Relaxed point defects in ZrNi4As2 (P42/mnm)

Each is one defect in a periodic cell, named by the atoms that it adds and removes. Nearby atoms may have rearranged, and its site needn't be the most stable one. Unless it was free, the lattice is the bulk crystal's, which may come from another functional.

One interstitial C atom (As16CNi32Zr8), relaxed in LDA with the lattice free:
57
Lattice="-6.9211 -7.017 0 -6.909 7.0049 0 6.9151 0.006 -7.3734" pbc="T T T"
Ni -1.052 -4.153 -7.368
Ni 1.104 4.119 -7.358
As -1.485 -5.502 -5.532
Ni 0.643 -4.591 -5.532
Zr -3.457 -3.566 -5.532
Ni -0.616 -2.429 -5.532
As -5.326 -1.502 -5.532
As 1.511 -1.523 -5.532
Ni -2.539 -0.852 -5.532
Ni 4.494 -0.599 -5.532
Ni -4.502 0.645 -5.532
Ni 2.352 0.648 -5.532
As -1.554 1.134 -5.532
Ni 0.549 2.334 -5.532
C -1.148 3.081 -5.532
Zr -3.379 3.519 -5.532
Ni -0.569 4.802 -5.532
Ni -2.83 -5.927 -3.681
As -4.957 -5.036 -3.679
Ni -1.052 -4.153 -3.697
Ni -5.817 -2.898 -3.706
As -1.947 -2.04 -3.668
Ni -4.085 -1.095 -3.65
Zr -6.871 0.02 -3.681
Ni -2.81 1.098 -3.676
As -4.933 1.998 -3.689
Ni -1.131 2.963 -3.671
Ni -5.81 4.13 -3.69
Ni -4.097 5.945 -3.685
Zr 0.025 -0.046 -3.647
As -1.956 5.148 -3.638
As -5.399 -1.544 -1.854
Ni -2.374 -0.603 -1.895
Ni -6.287 -4.588 -1.845
Zr -3.445 -3.507 -1.842
Ni -7.518 -2.401 -1.846
Ni -9.289 -0.61 -1.796
Ni -11.456 0.619 -1.841
Ni -4.541 0.625 -1.85
As -8.394 1.518 -1.849
As -1.479 1.524 -1.842
Ni -6.281 2.423 -1.846
Zr -3.439 3.504 -1.849
Ni -7.512 4.61 -1.845
As -5.393 5.467 -1.837
As -1.962 -1.863 -0.053
Ni -5.816 -2.88 -0.001
As -8.862 -2.046 -0.023
Ni -11 -1.101 -0.041
Ni -4.103 -1.066 -0.006
Zr -6.89 -0.052 -0.044
Zr -13.786 0.014 -0.01
Ni -9.725 1.092 -0.015
Ni -2.824 1.084 -0.01
As -11.848 1.992 -0.002
As -4.951 1.975 -0.012
Ni -8.046 2.957 -0.02
